Relaxed structures: F-43m BN(110) on P63mc GaN(11-20)

6 cells of BN(110) on 2 of GaN(11-20), with [1-10] along [0001]; the film is strained by +1.8% and +1.5% in the plane and −0.2% along its normal. The learned potential PET-MAD placed the film on the substrate, for up to three pairs of terminations. DFT then relaxed up to 6 Å on each side of the interface, with the rest of the substrate held and the rest of the film rigid, and the same atoms of each slab alone.

The strained slab of F-43m BN(110) alone (66 B and 66 N atoms), relaxed in r2SCAN+rVV10:
132
Lattice="5.1828 0 0 0 11.0241 0 0 0 25.92" pbc="T T F"
N 2.126 2.8 6.622
N 4.717 2.804 6.62
N 2.125 6.474 6.625
N 4.715 6.472 6.622
N 2.127 10.149 6.625
N 4.715 10.147 6.619
B 0.829 2.137 6.82
B 3.422 2.14 6.821
B 0.829 5.811 6.825
B 3.42 5.81 6.823
B 0.829 9.486 6.82
B 3.421 9.483 6.824
B 2.124 0.121 7.814
B 4.716 0.115 7.813
N 0.827 1.007 7.83
N 3.422 1.008 7.828
B 2.125 3.794 7.814
B 4.717 3.796 7.815
N 0.831 4.679 7.832
N 3.42 4.682 7.833
B 2.124 7.468 7.816
B 4.715 7.469 7.811
N 0.83 8.357 7.832
N 3.419 8.354 7.833
N 4.72 6.545 9.149
N 2.131 10.219 9.15
B 0.831 1.951 9.159
B 3.422 1.952 9.16
N 2.126 2.868 9.15
N 4.719 2.868 9.151
B 0.83 5.626 9.158
B 3.425 5.629 9.161
N 2.126 6.541 9.151
B 0.833 9.305 9.16
B 3.421 9.299 9.159
N 4.715 10.216 9.153
B 2.127 0.106 10.415
B 4.718 0.106 10.415
N 0.831 1.024 10.415
N 3.423 1.024 10.415
B 2.127 3.78 10.415
B 4.718 3.78 10.415
N 0.831 4.699 10.415
N 3.423 4.699 10.415
B 2.127 7.455 10.415
B 4.718 7.455 10.415
N 0.831 8.374 10.415
N 3.423 8.374 10.415
B 0.831 1.943 11.689
B 3.423 1.943 11.689
N 2.127 2.862 11.689
N 4.718 2.862 11.689
B 0.831 5.618 11.689
B 3.423 5.618 11.689
N 2.127 6.537 11.689
N 4.718 6.537 11.689
B 0.831 9.293 11.689
B 3.423 9.293 11.689
N 2.127 10.211 11.689
N 4.718 10.211 11.689
B 2.127 0.106 12.963
B 4.718 0.106 12.963
N 0.831 1.024 12.963
N 3.423 1.024 12.963
B 2.127 3.78 12.963
B 4.718 3.78 12.963
N 0.831 4.699 12.963
N 3.423 4.699 12.963
B 2.127 7.455 12.963
B 4.718 7.455 12.963
N 0.831 8.374 12.963
N 3.423 8.374 12.963
B 0.831 1.943 14.237
B 3.423 1.943 14.237
N 2.127 2.862 14.237
N 4.718 2.862 14.237
B 0.831 5.618 14.237
B 3.423 5.618 14.237
N 2.127 6.537 14.237
N 4.718 6.537 14.237
B 0.831 9.293 14.237
B 3.423 9.293 14.237
N 2.127 10.211 14.237
N 4.718 10.211 14.237
B 2.127 0.106 15.511
B 4.718 0.106 15.511
N 0.831 1.024 15.511
N 3.423 1.024 15.511
B 2.127 3.78 15.511
B 4.718 3.78 15.511
N 0.831 4.699 15.511
N 3.423 4.699 15.511
B 2.127 7.455 15.511
B 4.718 7.455 15.511
N 0.831 8.374 15.511
N 3.423 8.374 15.511
B 0.832 1.949 16.758
B 3.423 1.949 16.758
N 2.126 2.863 16.773
N 4.718 2.863 16.773
B 0.832 5.623 16.758
B 3.423 5.623 16.758
N 2.126 6.537 16.773
N 4.718 6.537 16.773
B 0.832 9.298 16.758
B 3.423 9.298 16.758
N 2.126 10.212 16.773
N 4.718 10.212 16.773
B 2.126 0.11 18.099
B 4.718 0.11 18.099
N 0.831 0.998 18.086
N 3.422 0.998 18.086
B 2.126 3.785 18.099
B 4.718 3.785 18.099
N 0.831 4.673 18.086
N 3.422 4.673 18.086
B 2.126 7.46 18.099
B 4.718 7.46 18.099
N 0.831 8.348 18.086
N 3.422 8.348 18.086
B 0.831 2.137 19.086
B 3.422 2.137 19.086
B 0.831 5.811 19.086
B 3.422 5.811 19.086
B 0.831 9.486 19.086
B 3.422 9.486 19.086
N 2.127 2.79 19.296
N 4.718 2.79 19.296
N 2.127 6.465 19.296
N 4.718 6.465 19.296
N 2.127 10.139 19.296
N 4.718 10.139 19.296
